Relaxed structures from a DFT study of these cases:
- Zr on Al's site in Al3Zr (I4/mmm)
- interstitial Zr in Al3Zr (I4/mmm)
- Zr on Al's site paired with interstitial Al in Al3Zr (I4/mmm)
- Al vacancy in Al3Zr (I4/mmm)
- Al on Zr's site in Al3Zr (I4/mmm)
- Zr vacancy in Al3Zr (I4/mmm)

They can include metastable forms and reference structures, such as a clean host or a free molecule. Learned potentials proposed many of the starting structures, and made any amorphous part.

A periodic cell (Al97Zr31), relaxed in r2SCAN:
128
Lattice="8.0032 -8.0032 0 -8.0032 -8.0032 0 0 0 -17.2244" pbc="T T T"
Zr 0.001 -12.004 -15.189
Zr -8.003 -8.001 -15.183
Zr -4.002 -8.001 -15.189
Zr 0.001 -8.001 -15.189
Zr 4.001 -8.001 -15.183
Zr -4.002 -4.001 -15.183
Zr 0.001 -4.001 -15.183
Zr 4.001 -4.001 -15.189
Al -2.001 -10.003 -15.072
Al 2.001 -10.003 -15.056
Al -2.001 -6.001 -15.056
Al 6.002 -6.002 -15.056
Al -2.001 -2 -15.051
Al 2 -2 -15.056
Al -6.003 -6.001 -15.045
Al 2.001 -6.001 -15.045
Al -0.002 -14.005 -12.914
Al -2.001 -12.006 -12.929
Al 2.001 -12.002 -12.914
Al -4.004 -10.003 -12.929
Al 0.003 -10.003 -12.929
Al 4.001 -10.003 -12.915
Al -6.003 -8.004 -12.914
Al -2.001 -7.999 -12.929
Al 2.001 -8.004 -12.914
Al 6.002 -8.001 -12.915
Al -4 -6.001 -12.914
Al -0.002 -6.001 -12.914
Al 4.003 -6.002 -12.914
Al -2.001 -4.001 -12.915
Al 2 -3.999 -12.914
Al 0.001 -2 -12.915
Al -3.992 -11.994 -10.759
Al -0.009 -11.994 -10.759
Al -3.992 -8.011 -10.758
Al -0.01 -8.011 -10.759
Al 4.002 -8.002 -10.775
Al -4.002 -4 -10.775
Al 0 -4 -10.775
Al 0 0.001 -10.775
Zr -2.001 -10.003 -10.702
Zr 2.003 -10.003 -10.664
Zr -2.001 -5.998 -10.664
Zr 6.002 -6.004 -10.664
Zr -2.001 -2 -10.658
Zr 1.998 -1.999 -10.664
Zr -6.003 -6.001 -10.636
Zr 2.001 -6.001 -10.636
Al -0.013 -13.992 -8.603
Al 1.988 -11.991 -8.603
Al -2.001 -11.933 -8.566
Al -3.932 -10.003 -8.566
Al -0.07 -10.003 -8.565
Al 3.999 -10.003 -8.617
Al -2.001 -8.072 -8.566
Al -5.99 -8.014 -8.603
Al 1.988 -8.015 -8.603
Al 6.002 -7.999 -8.616
Al -3.989 -6.014 -8.603
Al -0.013 -6.014 -8.603
Al 4.014 -5.988 -8.603
Al -2.001 -4.003 -8.617
Al 2.014 -3.988 -8.603
Al 0.003 -1.999 -8.616
Zr 2.015 -10.003 -6.56
Zr -6.003 -6.001 -6.572
Zr -2.001 -5.987 -6.56
Zr 2.001 -6.001 -6.572
Zr 6.002 -6.015 -6.56
Zr -2.001 -2 -6.571
Zr 1.987 -2 -6.56
Al -3.97 -11.972 -6.471
Al -0.033 -11.971 -6.471
Al -3.97 -8.034 -6.471
Al -0.033 -8.035 -6.471
Al -8.001 -7.999 -6.44
Al 3.999 -7.999 -6.44
Al -4.005 -4.003 -6.44
Al 0.003 -4.003 -6.44
Al -2.003 -10.003 -6.33
Al 0.007 -14.008 -4.314
Al -2.001 -12.041 -4.315
Al 2.004 -12.01 -4.314
Al -4.039 -10.003 -4.315
Al 0.037 -10.003 -4.315
Al 3.999 -10.003 -4.299
Al -6.006 -7.995 -4.314
Al -2.001 -7.965 -4.315
Al 2.004 -7.995 -4.314
Al 6.002 -7.999 -4.299
Al -4.009 -5.997 -4.314
Al 0.007 -5.998 -4.314
Al 3.995 -6.005 -4.314
Al -2.001 -4.003 -4.299
Al 1.997 -4.007 -4.314
Al 0.003 -2 -4.299
Al -2.001 -10.003 -2.176
Al 2.004 -10.003 -2.177
Al -6.003 -6.001 -2.167
Al -2.001 -5.998 -2.177
Al 2.001 -6.001 -2.167
Al 6.002 -6.004 -2.177
Al -2.001 -2 -2.171
Al 1.997 -2 -2.177
Zr -4.001 -12.003 -2.06
Zr -0.001 -12.003 -2.06
Zr -4.001 -8.003 -2.06
Zr -0.001 -8.003 -2.06
Zr 4.002 -8.003 -2.038
Zr -4.001 -3.999 -2.038
Zr -0.001 -3.999 -2.038
Zr -0.001 0.001 -2.038
Al -0.005 -14.003 -0.004
Al -2.001 -12.003 -0.01
Al 1.999 -11.999 -0.004
Al -4.001 -10.003 -0.01
Al -0.001 -10.003 -0.01
Al 4.001 -10.003 0
Al -6.001 -8.007 -0.004
Al -2.001 -8.002 -0.01
Al 1.999 -8.007 -0.004
Al 6.002 -8.002 0
Al -3.997 -6.003 -0.004
Al -0.005 -6.003 -0.004
Al 4.006 -6 -0.004
Al -2.001 -4 0
Al 2.002 -3.996 -0.004
Al 0 -2 0

A periodic cell (Al95Zr33), relaxed in r2SCAN:
128
Lattice="8.0032 -8.0032 0 -8.0032 -8.0032 0 0 0 -17.2244" pbc="T T T"
Al -0.012 -14.012 -17.211
Al 2.007 -11.993 -17.211
Al 4.012 -10.004 -17.219
Al -6.009 -8.016 -17.211
Al 2.007 -8.015 -17.211
Al 6.003 -8.014 -17.219
Al -3.989 -5.996 -17.211
Al -0.012 -5.996 -17.211
Al 4.014 -6.009 -17.211
Al -2.001 -3.991 -17.219
Al 1.994 -3.99 -17.211
Al -0.01 -2.001 -17.219
Zr 0.002 -12.007 -15.176
Zr -4.003 -8.002 -15.176
Zr 0.002 -8.002 -15.176
Zr 4.002 -8.003 -15.174
Zr -4.001 -4.002 -15.174
Zr 0 -4.002 -15.174
Zr 4 -4.003 -15.176
Zr 0 0 -15.174
Al -2.001 -14.004 -15.056
Al -6.001 -10.004 -15.056
Al -2.001 -10.004 -15.084
Al 1.999 -10.004 -15.056
Al -2.001 -6.004 -15.056
Al -2.001 -2.001 -15.056
Al -6.002 -6.003 -15.033
Al 2.001 -6.002 -15.033
Al -0.001 -14.003 -12.914
Al -2.001 -12.005 -12.919
Al 1.998 -12.003 -12.914
Al -4.002 -10.004 -12.919
Al 0.001 -10.004 -12.919
Al 4.001 -10.004 -12.916
Al -6 -8.005 -12.914
Al -2.001 -8.003 -12.919
Al 1.998 -8.005 -12.914
Al 6.003 -8.003 -12.916
Al -4 -6.005 -12.914
Al -0.002 -6.005 -12.914
Al 4.003 -6 -12.914
Al -2.001 -4.002 -12.916
Al 2.004 -4 -12.914
Al 0.001 -2.001 -12.916
Al -4.001 -12.004 -10.777
Al -0.001 -12.004 -10.777
Al -4.001 -8.004 -10.777
Al -0.001 -8.004 -10.777
Al 4.002 -8.004 -10.783
Al -4.001 -4.001 -10.783
Al 0 -4.001 -10.783
Al 0 -0.001 -10.783
Zr -2.001 -14.003 -10.654
Zr -6 -10.004 -10.654
Zr -2.001 -10.004 -10.661
Zr 1.999 -10.004 -10.654
Zr -6.002 -6.003 -10.652
Zr -2.001 -6.005 -10.654
Zr 2.001 -6.002 -10.652
Zr -2.001 -2.001 -10.661
Al -0.003 -14.005 -8.615
Al -2 -11.995 -8.605
Al 2 -12.002 -8.615
Al -3.992 -10.004 -8.605
Al -0.009 -10.004 -8.605
Al 4.003 -10.004 -8.616
Al -6.001 -8.006 -8.615
Al -2.001 -8.013 -8.605
Al 2 -8.006 -8.615
Al 6.003 -8.004 -8.616
Al -3.999 -6.004 -8.615
Al -0.003 -6.004 -8.615
Al 4.005 -6.001 -8.615
Al -2.001 -4.001 -8.616
Al 2.002 -3.999 -8.615
Al -0.001 -2.001 -8.616
Zr 2.002 -10.004 -6.567
Zr -6.002 -6.003 -6.587
Zr -2.001 -6.001 -6.567
Zr 2.001 -6.002 -6.587
Zr 6.003 -6.004 -6.567
Zr -2.001 -2.001 -6.574
Zr 2 -2.001 -6.567
Al 0.006 -12.011 -6.46
Zr -2.001 -10.004 -6.502
Al -4.008 -7.997 -6.46
Al 0.006 -7.997 -6.46
Al 3.996 -4.008 -6.461
Al 4.002 -8.003 -6.44
Al -4.001 -4.001 -6.44
Al 0 -4.001 -6.439
Al 0 0 -6.439
Al 0.013 -14.025 -4.314
Al -2.001 -12.087 -4.327
Al 2.02 -12.018 -4.314
Al -4.084 -10.004 -4.327
Al 0.082 -10.004 -4.327
Al 4.009 -10.004 -4.305
Al -6.021 -7.99 -4.314
Al 2.02 -7.99 -4.314
Al 6.003 -8.011 -4.305
Al -2.001 -7.921 -4.327
Al -4.014 -5.983 -4.314
Al 0.013 -5.983 -4.314
Al 3.989 -6.022 -4.314
Al -2.001 -3.995 -4.305
Al 1.982 -4.015 -4.314
Al -0.007 -2.001 -4.305
Zr -2.001 -10.004 -2.354
Al 2.002 -10.004 -2.155
Al -2.001 -6.001 -2.154
Al 6.003 -6.004 -2.154
Al -2.001 -2.001 -2.154
Al 2 -2.001 -2.155
Zr 0.068 -12.073 -2.057
Zr -4.069 -7.936 -2.057
Zr 0.068 -7.936 -2.057
Al -6.002 -6.003 -2.14
Al 2.001 -6.002 -2.14
Zr 3.934 -4.07 -2.057
Zr 4.006 -8.008 -2.042
Zr -3.997 -3.997 -2.042
Zr -0.005 -3.997 -2.042
Zr -0.005 -0.005 -2.042
Al -2.001 -11.977 -0.035
Al -3.973 -10.004 -0.035
Al -0.028 -10.004 -0.035
Al -2.001 -8.031 -0.035

A periodic cell (Al95Zr33), relaxed in r2SCAN:
128
Lattice="8.0032 -8.0032 0 -8.0032 -8.0032 0 0 0 -17.2244" pbc="T T T"
Al -2.006 -12.001 -17.216
Al 2.008 -12 -17.216
Al -4.013 -10.005 -17.218
Al 0.001 -10.004 -17.203
Al 4.016 -10.004 -17.218
Al -2.007 -8.008 -17.216
Al 2.009 -8.008 -17.216
Al -4.001 -6.003 -17.22
Al 4.003 -6.003 -17.22
Zr 0.001 -12.002 -15.172
Zr -4.002 -8.006 -15.18
Zr 0.001 -8.007 -15.172
Zr 4.004 -8.006 -15.18
Zr -3.999 -4 -15.18
Zr 0.001 -4.003 -15.176
Zr 4.001 -4 -15.18
Zr 0.001 0 -15.175
Al -6.002 -6.003 -15.052
Al -1.999 -6.003 -15.052
Al 2.001 -6.003 -15.052
Al 6.004 -6.003 -15.052
Al -1.996 -2.001 -15.057
Al 1.998 -2.001 -15.056
Al -2.001 -10.004 -15.048
Al 2.003 -10.004 -15.047
Al 0.001 -14.005 -12.922
Al -1.999 -12.004 -12.919
Al 2 -12.004 -12.919
Al -3.999 -10.005 -12.916
Al 0.001 -10.004 -12.919
Al 4.001 -10.004 -12.916
Al -6.004 -8.006 -12.919
Al -1.999 -8.005 -12.919
Al 2 -8.005 -12.919
Al 6.006 -8.006 -12.919
Al -4.001 -6.003 -12.919
Al 0.001 -6.004 -12.922
Al 4.003 -6.003 -12.919
Al -1.998 -4 -12.919
Al 1.999 -4 -12.919
Al 0.001 -2.001 -12.919
Al 0.001 -12.006 -10.791
Al -4.001 -8.004 -10.787
Al 0.001 -8.002 -10.789
Al 4.003 -8.004 -10.787
Al -4.001 -4.001 -10.787
Al 0.001 -3.998 -10.783
Al 4.003 -4.001 -10.787
Al 0.001 -0.004 -10.781
Zr -1.997 -10.004 -10.666
Zr 1.999 -10.004 -10.666
Zr -6.004 -6.004 -10.658
Zr -1.998 -6.001 -10.659
Zr 2 -6.001 -10.659
Zr 6.006 -6.004 -10.658
Zr -2.001 -2.001 -10.663
Zr 2.003 -2.002 -10.662
Al 0.001 -14.019 -8.62
Al -1.995 -12.012 -8.622
Al 1.997 -12.012 -8.622
Al -3.996 -10.004 -8.614
Al 0.001 -10.005 -8.636
Al 3.998 -10.004 -8.615
Al -6 -8.009 -8.615
Al -1.996 -7.997 -8.623
Al 1.998 -7.996 -8.623
Al 6.002 -8.009 -8.615
Al -4.001 -6.003 -8.618
Al 0.001 -5.989 -8.62
Al 4.003 -6.003 -8.618
Al -2.002 -3.997 -8.615
Al 2.004 -3.997 -8.615
Al 0.001 -2.002 -8.613
Zr -5.999 -10.005 -6.564
Zr -2.029 -10.004 -6.593
Zr 2.031 -10.003 -6.594
Zr -5.996 -6.021 -6.583
Zr -2.007 -5.984 -6.582
Zr 2.008 -5.984 -6.582
Zr 5.999 -6.021 -6.583
Zr -2.002 -2.001 -6.564
Al 0.001 -12.011 -6.471
Al 0.001 -7.997 -6.477
Al -4.008 -7.993 -6.446
Al 4.01 -7.992 -6.446
Al -3.994 -4.012 -6.446
Al 0.001 -3.996 -6.444
Al 3.997 -4.013 -6.446
Al 0.001 -0.007 -6.445
Al 0.001 -13.993 -4.324
Al -2.04 -12.046 -4.307
Al 2.041 -12.046 -4.307
Al -3.986 -10.005 -4.29
Zr 0.001 -10.001 -4.307
Al 3.987 -10.004 -4.29
Al -6.003 -8.005 -4.307
Al -2.043 -7.962 -4.308
Al 2.043 -7.96 -4.307
Al 6.004 -8.005 -4.307
Al -4.002 -6.002 -4.306
Al 0 -6.019 -4.324
Al 4.004 -6.003 -4.307
Al -1.999 -4.001 -4.306
Al 2 -4.002 -4.306
Al 0.001 -2.002 -4.306
Al -5.991 -6.009 -2.167
Al -2.011 -5.996 -2.168
Al 2.013 -5.996 -2.166
Al 5.993 -6.009 -2.168
Al -1.994 -2.001 -2.168
Al 1.995 -2.002 -2.168
Al -2.006 -10.004 -2.142
Al 2.008 -10.004 -2.142
Zr 0.001 -12.034 -2.022
Zr -8.002 -8.001 -2.049
Zr -4.02 -7.998 -2.031
Zr 0.001 -7.973 -2.02
Zr 4.021 -7.998 -2.031
Zr -3.982 -4.007 -2.031
Zr 0.001 -4.005 -2.049
Zr 3.984 -4.008 -2.031
Al 0.001 -14.001 0.001
Al -6.007 -8.002 0.001
Al 6.009 -8.001 0.001
Al 0.001 -6.007 0.001
Al -1.995 -4.004 0.001
Al 1.997 -4.004 0.001
Al 0.001 -2.001 0

A periodic cell (Al95Zr33), relaxed in r2SCAN:
128
Lattice="8.0032 -8.0032 0 -8.0032 -8.0032 0 0 0 -17.2244" pbc="T T T"
Zr -3.999 -12.005 -15.185
Zr 0.001 -12.009 -15.198
Zr -3.999 -8.004 -15.185
Zr 0.001 -8 -15.198
Zr 4.001 -8.004 -15.185
Zr -4.003 -4.001 -15.185
Zr 0.001 -3.998 -15.19
Zr 0.001 -0.005 -15.19
Al -6 -10.004 -15.055
Al -1.996 -10.004 -15.056
Al 1.997 -10.004 -15.056
Al -6.003 -6.007 -15.056
Al -1.999 -5.999 -15.055
Al 2 -5.999 -15.055
Al 6.005 -6.007 -15.056
Al -2.002 -2.001 -15.055
Al 0.001 -10.003 -12.952
Al 0.001 -14.015 -12.927
Al -1.993 -12.016 -12.932
Al 1.995 -12.016 -12.932
Al -4.009 -10.004 -12.922
Al 4.01 -10.004 -12.921
Al -6.004 -8.003 -12.926
Al -1.992 -7.993 -12.931
Al 1.994 -7.993 -12.931
Al 6.005 -8.003 -12.926
Al -4.001 -6.003 -12.925
Al 0.001 -5.995 -12.926
Al 4.002 -6.003 -12.925
Al -1.997 -4.003 -12.926
Al 1.999 -4.003 -12.926
Al 0.001 -2.001 -12.921
Al 0.001 -11.997 -10.786
Al -4.015 -7.991 -10.772
Al 0.001 -8.013 -10.774
Al 4.016 -7.991 -10.772
Al -3.986 -4.015 -10.772
Al 0.001 -4.001 -10.782
Al 3.987 -4.015 -10.772
Al 0.001 0 -10.782
Zr -2.048 -10.005 -10.737
Zr 2.05 -10.005 -10.737
Zr -5.999 -6.013 -10.672
Zr -2.002 -5.993 -10.672
Zr 2.003 -5.993 -10.672
Zr 6.001 -6.013 -10.672
Zr -1.998 -2.001 -10.659
Zr 1.999 -2.001 -10.659
Al 0.001 -13.94 -8.612
Al -2.044 -12.005 -8.612
Al 2.045 -12.005 -8.612
Al -3.995 -10.003 -8.612
Zr 0.001 -10.012 -8.612
Al 3.997 -10.003 -8.612
Al -6.007 -7.998 -8.612
Al -2.034 -8.006 -8.612
Al 2.036 -8.006 -8.612
Al 6.009 -7.998 -8.612
Al 0.001 -6.064 -8.612
Al -4 -6.004 -8.612
Al 4.001 -6.004 -8.612
Al -1.996 -4.007 -8.612
Al 1.998 -4.007 -8.612
Al 0.001 -2.002 -8.612
Zr -5.999 -6.013 -6.553
Zr -2.002 -5.993 -6.553
Zr 2.003 -5.993 -6.553
Zr 6.001 -6.013 -6.553
Zr -1.998 -2.001 -6.566
Zr 1.999 -2.001 -6.566
Zr -2.048 -10.005 -6.487
Zr 2.05 -10.005 -6.487
Al -4.015 -7.991 -6.453
Al 0.001 -8.013 -6.451
Al 4.016 -7.991 -6.453
Al -3.986 -4.015 -6.452
Al 3.987 -4.015 -6.453
Al 0.001 -11.998 -6.439
Al 0.001 -4.001 -6.442
Al 0.001 0 -6.443
Al 0.001 -14.015 -4.298
Al -1.993 -12.016 -4.293
Al 1.995 -12.016 -4.293
Al -4.009 -10.004 -4.303
Al 0.001 -10.003 -4.272
Al 4.01 -10.004 -4.303
Al -6.003 -8.003 -4.299
Al -1.992 -7.993 -4.294
Al 1.994 -7.993 -4.294
Al 6.005 -8.003 -4.299
Al -4.001 -6.003 -4.299
Al 0.001 -5.995 -4.298
Al 4.002 -6.003 -4.299
Al -1.997 -4.003 -4.299
Al 1.999 -4.003 -4.299
Al 0.001 -2.001 -4.303
Al -6 -10.004 -2.17
Al -1.996 -10.004 -2.168
Al 1.997 -10.004 -2.168
Al -6.003 -6.007 -2.169
Al -1.999 -5.999 -2.17
Al 2 -5.999 -2.169
Al 6.005 -6.007 -2.169
Al -2.002 -2.001 -2.17
Zr -3.999 -12.005 -2.04
Zr 0.001 -12.009 -2.026
Zr -3.999 -8.004 -2.04
Zr 0.001 -8 -2.026
Zr 4.001 -8.004 -2.04
Zr -4.003 -4.001 -2.04
Zr 0.001 -3.998 -2.034
Zr 0.001 -0.005 -2.034
Al 0.001 -14.01 0
Al -2.002 -12.006 0
Al 2.004 -12.006 0
Al -4.002 -10.004 0
Al 0.001 -10.004 0
Al 4.003 -10.004 0
Al -6 -8.007 0
Al -2.002 -8.003 0
Al 2.004 -8.003 0
Al 6.002 -8.007 0
Al -4.001 -6.003 0
Al 0.001 -5.998 0
Al 4.002 -6.003 0
Al -2.001 -3.999 0
Al 2.003 -3.999 0
Al 0.001 -2.001 0
